Relaxed structures: GaAs0.875Sb0.125/In0.9375Ga0.0625P on GaAs(001)

Each layer is strained to the substrate's lattice, and an alloy is one quasirandom cell.

A superlattice of the two layers (As21Ga25In23P24Sb3), relaxed in r2SCAN:
96
Lattice="7.9917 0 0 0 7.9917 0 0 0 35.505" pbc="T T T"
Ga 0.091 3.994 0.696
Ga 3.9 3.993 0.687
Ga 0.012 0.003 0.776
Ga 3.983 0 0.768
As 5.99 0.004 2.191
As 2.001 3.998 2.2
Sb 5.987 4 2.188
As 2.002 7.99 2.206
Ga 2.009 1.995 3.615
Ga 2 5.997 3.628
Ga 5.983 1.915 3.685
Ga 5.993 6.086 3.694
As 0.015 1.985 5.032
As 3.982 1.983 5.079
As 0.014 6.01 5.074
As 3.983 6.01 5.081
Ga 0 3.974 6.448
Ga 0.015 0.026 6.468
Ga 3.985 0.001 6.508
Ga 3.999 3.996 6.486
As 1.981 0.022 7.888
As 6.015 0.018 7.89
As 1.981 3.978 7.887
As 6.015 3.976 7.889
Ga 1.919 6.009 9.248
Ga 1.995 1.986 9.331
Ga 5.999 1.998 9.349
Ga 6.087 5.992 9.269
As 0.014 1.985 10.76
As 3.982 1.972 10.763
As 0.021 6.012 10.755
Sb 3.989 6.003 10.769
Ga 0.073 3.997 12.141
Ga 0.002 0.005 12.217
Ga 3.9 3.893 12.231
Ga 3.998 0.084 12.308
As 1.977 0.019 13.678
As 6.017 0.026 13.692
As 1.965 3.976 13.679
Sb 6.007 3.985 13.695
Ga 1.968 1.993 15.121
Ga 1.996 5.999 15.083
Ga 6.024 1.914 15.219
Ga 5.991 6.093 15.183
As 3.971 1.977 16.527
As 0.025 6.016 16.536
As 3.966 6.018 16.533
As 0.028 1.974 16.588
In 3.958 0.006 18.205
In 0.006 4.008 18.183
In 3.989 3.992 18.16
In 0.036 7.978 18.23
P 5.986 -0.001 19.701
P 2.004 3.985 19.722
P 5.987 3.996 19.695
P 2.005 0.01 19.782
In 5.992 1.998 21.236
In 5.988 5.992 21.23
In 1.998 2.015 21.308
In 2.003 5.977 21.264
P 4.027 2.001 22.812
P 7.96 2.001 22.809
P 4.007 5.989 22.777
P 7.98 5.989 22.765
In 4.025 4.014 24.329
In 7.962 4.016 24.323
In 4.022 7.972 24.323
In 7.964 7.97 24.318
P 1.996 0.001 25.806
P 1.996 3.993 25.807
P 5.995 4.095 25.907
P 5.995 7.892 25.907
In 1.996 1.997 27.331
In 5.994 2 27.324
In 1.998 5.993 27.328
Ga 5.993 5.991 27.321
P 4.101 5.988 28.743
P 7.886 5.988 28.742
P 3.999 2.003 28.846
P 7.987 2.003 28.849
In 4.019 4.023 30.34
In 7.968 4.024 30.34
In 4.034 7.965 30.32
In 7.952 7.962 30.319
P 1.997 4.02 31.849
P 1.996 7.965 31.793
P 5.994 4.002 31.904
P 5.993 7.985 31.899
In 1.995 1.969 33.326
In 5.995 1.997 33.426
In 1.998 6.023 33.376
In 5.993 5.993 33.439
P 0.037 1.979 34.932
P 3.958 1.977 34.927
P 0.027 6.014 34.95
P 3.967 6.012 34.946
